Relaxed crystal structures

Pt8Ge (P-31m), relaxed in r2SCAN:
{"group": "P-31m", "cell": {"a": 4.838, "c": 6.764}, "sites": [["Ge", "1a", 0, 0, 0], ["Pt", "2c", "1/3", "2/3", 0], ["Pt", "6k", 0.3296, 0, 0.3295]]}

Pt7Ge (I-42m), relaxed in r2SCAN:
{"group": "I-42m", "cell": {"a": 5.571, "c": 7.891}, "sites": [["Ge", "2a", 0, 0, 0], ["Pt", "2b", 0, 0, 0.5], ["Pt", "4c", 0, 0.5, 0], ["Pt", "8i", 0.2292, 0.2292, 0.2398]]}

Pt7Ge (I4mm), relaxed in r2SCAN:
{"group": "I4mm", "cell": {"a": 6.794, "c": 5.392}, "sites": [["Pt", "2a", 0, 0, 0], ["Pt", "4b", 0, 0.5, 0.0824], ["Pt", "8c", 0.2309, 0.2309, 0.332], ["Ge", "2a", 0, 0, 0.5488]]}

IrPt6Ge (Fm-3m), relaxed in r2SCAN:
{"group": "Fm-3m", "cell": {"a": 7.848}, "sites": [["Ge", "4a", 0, 0, 0], ["Ir", "4b", 0.5, 0.5, 0.5], ["Pt", "24d", 0, 0.25, 0.25]]}

RhPt6Ge (Fm-3m), relaxed in r2SCAN:
{"group": "Fm-3m", "cell": {"a": 7.837}, "sites": [["Ge", "4a", 0, 0, 0], ["Rh", "4b", 0.5, 0.5, 0.5], ["Pt", "24d", 0, 0.25, 0.25]]}

Pt6CuGe (Fm-3m), relaxed in r2SCAN:
{"group": "Fm-3m", "cell": {"a": 7.794}, "sites": [["Ge", "4a", 0, 0, 0], ["Cu", "4b", 0.5, 0.5, 0.5], ["Pt", "24d", 0, 0.25, 0.25]]}

RePt6Ge (Fm-3m), relaxed in r2SCAN:
{"group": "Fm-3m", "cell": {"a": 7.867}, "sites": [["Ge", "4a", 0, 0, 0], ["Re", "4b", 0.5, 0.5, 0.5], ["Pt", "24d", 0, 0.25, 0.25]]}

RePt7 (Fm-3m), relaxed in r2SCAN:
{"group": "Fm-3m", "cell": {"a": 7.87}, "sites": [["Pt", "4a", 0, 0, 0], ["Re", "4b", 0.5, 0.5, 0.5], ["Pt", "24d", 0, 0.25, 0.25]]}

RhPt6Ge (I-42m), relaxed in r2SCAN:
{"group": "I-42m", "cell": {"a": 5.542, "c": 7.84}, "sites": [["Ge", "2a", 0, 0, 0], ["Rh", "2b", 0, 0, 0.5], ["Pt", "4c", 0, 0.5, 0], ["Pt", "8i", 0.2401, 0.2401, 0.2455]]}

RhPt6Ge (I4mm), relaxed in r2SCAN:
{"group": "I4mm", "cell": {"a": 6.762, "c": 5.375}, "sites": [["Rh", "2a", 0, 0, 0], ["Pt", "4b", 0, 0.5, 0.0791], ["Pt", "8c", 0.2328, 0.2328, 0.3282], ["Ge", "2a", 0, 0, 0.5512]]}

RhPt6Ge (Cmcm), relaxed in r2SCAN:
{"group": "Cmcm", "cell": {"a": 3.979, "b": 31.394, "c": 3.98}, "sites": [["Rh", "4c", 0, 0.75, 0.25], ["Ge", "4c", 0, 0.2057, 0.25], ["Pt", "4c", 0, 0.8432, 0.25], ["Pt", "4c", 0, 0.657, 0.25], ["Pt", "4c", 0, 0.0924, 0.25], ["Pt", "4c", 0, 0.408, 0.25], ["Pt", "4c", 0, 0.9692, 0.25], ["Pt", "4c", 0, 0.5304, 0.25]]}

RhPt6Ge (Amm2), relaxed in r2SCAN:
{"group": "Amm2", "cell": {"a": 3.919, "b": 3.915, "c": 32.617}, "sites": [["Rh", "2a", 0, 0, 0], ["Rh", "2b", 0.5, 0, 0.4998], ["Pt", "2a", 0, 0, 0.1192], ["Pt", "2a", 0, 0, 0.4415], ["Pt", "2a", 0, 0, 0.5581], ["Pt", "2a", 0, 0, 0.6828], ["Pt", "2a", 0, 0, 0.7803], ["Pt", "2a", 0, 0, 0.8782], ["Pt", "2b", 0.5, 0, 0.058], ["Pt", "2b", 0.5, 0, 0.1827], ["Pt", "2b", 0.5, 0, 0.2804], ["Pt", "2b", 0.5, 0, 0.378], ["Pt", "2b", 0.5, 0, 0.6199], ["Pt", "2b", 0.5, 0, 0.9417], ["Ge", "2a", 0, 0, 0.3296], ["Ge", "2b", 0.5, 0, 0.7311]]}
